Relaxed structures: Pnnm Ti2Se(100) on I4/mmm TiAl3(101)

3 cells of Ti2Se(100) on 8 of TiAl3(101), with [001] along [11-1]; the film is strained by +0.4% and −4.5% in the plane and +1.7% along its normal. The learned potential PET-MAD placed the film on the substrate, for up to three pairs of terminations. DFT then relaxed up to 6 Å on each side of the interface, with the rest of the substrate held and the rest of the film rigid, and the same atoms of each slab alone.

The strained slab of Pnnm Ti2Se(100) alone (36 Se and 72 Ti atoms), relaxed in r2SCAN+rVV10:
108
Lattice="-3.8156 9.3611 0 -13.3547 -4.6806 0 0 0 25.6" pbc="T T F"
Se -5.719 0.994 6.806
Se -6.991 4.114 6.806
Se -8.263 7.234 6.806
Se -8.877 -0.133 7.489
Se -10.149 2.987 7.489
Se -11.421 6.108 7.489
Ti -3.562 0.02 7.776
Ti -4.834 3.14 7.776
Ti -6.106 6.26 7.776
Ti -6.483 -1.061 8.205
Ti -7.755 2.06 8.205
Ti -9.027 5.18 8.205
Ti -13.732 -3.495 8.637
Ti -15.005 -0.375 8.637
Ti -16.276 2.745 8.637
Ti -12.375 -1.323 8.777
Ti -13.646 1.796 8.777
Ti -14.918 4.917 8.777
Ti -9.505 -2.167 8.862
Ti -10.776 0.954 8.862
Ti -12.048 4.074 8.862
Se -2.842 2.08 8.975
Se -4.114 5.2 8.975
Se -5.386 8.32 8.975
Ti -5.335 1.152 9.504
Ti -6.607 4.273 9.504
Ti -7.878 7.393 9.504
Ti -8.239 0.092 10.168
Ti -9.511 3.213 10.168
Ti -10.783 6.333 10.168
Se -10.697 -0.782 10.666
Se -11.969 2.338 10.666
Se -13.241 5.458 10.666
Ti -1.144 2.633 10.848
Ti -2.416 5.754 10.848
Ti -3.688 8.874 10.848
Ti -2.709 0.325 10.895
Ti -3.981 3.445 10.895
Ti -5.253 6.565 10.895
Ti -11.826 -2.954 11.171
Ti -13.098 0.166 11.171
Ti -14.37 3.286 11.171
Ti -5.888 -0.841 11.515
Ti -7.159 2.279 11.515
Ti -8.431 5.4 11.515
Ti -8.89 -1.918 12.082
Ti -10.162 1.202 12.082
Se -4.798 1.346 12.052
Ti -11.434 4.322 12.082
Se -6.07 4.466 12.052
Se -7.342 7.586 12.052
Se -0.62 1.015 12.747
Se -1.892 4.136 12.747
Se -3.164 7.256 12.747
Se -7.935 0.235 12.871
Se -9.207 3.356 12.871
Se -10.479 6.476 12.871
Se -10.816 -2.532 13.534
Se -12.088 0.588 13.534
Ti -2.845 1.983 13.485
Se -13.36 3.709 13.534
Ti -4.117 5.104 13.485
Ti -5.389 8.224 13.485
Ti -13.194 -1.609 14.061
Ti -14.466 1.511 14.061
Ti -15.738 4.632 14.061
Ti -5.787 0.94 14.439
Ti -7.059 4.061 14.439
Ti -8.331 7.181 14.439
Ti -7.185 -1.275 14.727
Ti -10.015 -0.445 14.717
Ti -8.457 1.845 14.727
Ti -11.287 2.676 14.717
Ti -9.729 4.966 14.727
Ti -12.558 5.796 14.717
Se -3.395 -0.003 14.906
Se -4.667 3.118 14.906
Se -5.939 6.238 14.906
Ti -0.944 0.867 15.441
Ti -2.216 3.987 15.441
Ti -3.488 7.108 15.441
Ti -11.41 -2.749 16.061
Ti -12.682 0.371 16.061
Ti -13.953 3.492 16.061
Se -8.877 -1.819 16.677
Se -10.149 1.301 16.677
Ti -3.429 1.761 16.656
Se -11.421 4.422 16.677
Ti -4.701 4.881 16.656
Ti -5.973 8.002 16.656
Ti -5.022 -0.514 16.839
Ti -6.294 2.607 16.839
Ti -7.566 5.727 16.839
Ti -7.671 0.398 16.874
Ti -8.943 3.519 16.874
Ti -10.215 6.639 16.874
Ti -13.829 -1.849 17.387
Ti -15.101 1.271 17.387
Ti -16.373 4.392 17.387
Ti -10.926 -0.78 17.77
Ti -12.198 2.34 17.77
Ti -13.47 5.46 17.77
Se -1.608 0.635 18.085
Se -2.88 3.756 18.085
Se -4.152 6.876 18.085
Se -11.797 -2.916 18.75
Se -13.069 0.204 18.75
Se -14.341 3.325 18.75
